Relaxed surfaces of Gd2ZrO5 (C2/c)

Miller indices refer to the conventional cell with roughly a = 11.9 Å, b = 5.3 Å, c = 7.5 Å, beta = 108.4°. A slab's termination, or an adsorbate's site, needn't be the most stable one. Unless it was free, the lattice is the bulk crystal's, which may come from another functional.

A (310) slab (16 Gd, 40 O and 8 Zr atoms), relaxed in r2SCAN with the first 28 atoms held:
64
Lattice="7.5953 0 0 2.0291 9.8124 0 0 0 26.4998" pbc="T T F"
O 1.822 2.769 11.064
O 2.159 9.759 11.211
O 6.206 2.71 11.306
Gd 4.033 3.891 11.602
Zr 2.029 0.743 11.741
Zr 5.827 0.743 11.741
Gd 5.852 7.109 11.682
Gd 7.831 4.19 11.801
Gd 2.054 7.408 11.881
O 7.477 8.589 12.177
O 3.928 1.54 12.272
O 4.265 8.53 12.419
O 5.62 5.12 12.628
O 2.408 4.92 12.776
O 1.65 1.101 13.724
O 6.034 0.901 13.872
O 1.822 7.304 14.081
O 7.726 4.481 14.228
O 6.206 7.244 14.323
Gd 4.033 8.426 14.619
Gd 3.823 1.831 14.699
Zr 2.029 5.278 14.758
Zr 5.827 5.278 14.758
Gd 7.831 8.725 14.818
Gd 7.62 2.13 14.898
O 5.448 3.311 15.194
O 3.928 6.075 15.289
O 2.236 3.252 15.436
O 3.907 1.631 7.763
O 7.857 1.568 8.07
O 3.851 7.995 8.081
O 2.148 5.409 8.24
O 8.101 8.032 8.21
Gd 5.979 9.324 8.401
Gd 2.108 2.711 8.728
Gd 5.865 2.522 8.799
Zr 3.966 6.129 8.841
Gd 2.241 9.407 8.849
Zr 7.911 6.097 8.878
O 7.449 4.145 9.087
O 5.938 6.705 9.265
O 4.223 4.015 9.384
O 5.523 0.496 9.719
O 2.41 0.38 9.754
O 3.671 6.394 10.742
O 8.074 6.208 10.888
O 5.609 9.625 15.611
O 2.416 9.44 15.758
O 1.648 5.641 16.745
O 6.13 5.526 16.781
O 7.43 2.007 17.116
O 7.745 9.128 17.235
O 4.205 1.876 17.413
Zr 5.772 9.737 17.622
Gd 5.788 3.499 17.701
Gd 3.846 6.427 17.65
Zr 2.121 9.705 17.659
Gd 1.951 3.311 17.771
Gd 7.703 6.509 18.099
O 1.91 0.612 18.259
O 5.582 7.801 18.29
O 3.796 4.454 18.43
O 2.236 7.839 18.419
O 7.747 4.391 18.737

A (100) slab (8 Gd, 20 O and 4 Zr atoms), relaxed in r2SCAN with the first 10 atoms held:
32
Lattice="5.4463 0 0 0 7.5953 0 0 0 26.2505" pbc="T T F"
Gd 5.267 0.025 12.718
Gd 0.18 3.823 12.718
O 4.034 2.236 12.891
O 1.412 6.034 12.891
O 1.327 1.65 13.125
O 4.119 5.448 13.125
O 3.68 0.13 14.577
Zr 2.723 2.029 14.577
O 1.766 3.928 14.577
Zr 2.723 5.827 14.577
O 5.182 1.963 8.728
O 4.08 5.794 8.925
O 1.088 5.745 9.027
Zr 5.283 4.044 9.269
Zr 5.301 7.494 9.271
O 1.215 0.225 10.676
O 4.018 3.846 10.735
Gd 2.586 5.766 10.716
O 3.997 0.077 10.84
O 1.256 3.719 10.763
Gd 2.682 1.95 11.156
O 1.234 6.149 16.041
O 1.28 1.743 16.057
O 3.95 2.397 16.252
Gd 0.207 3.971 16.313
O 3.903 5.496 16.312
Gd 5.104 0.161 16.576
Gd 2.358 1.865 18.007
Gd 2.351 6.056 18.006
O 1.373 3.961 18.133
O 3.714 0.165 18.216
O 1.057 0.17 18.349
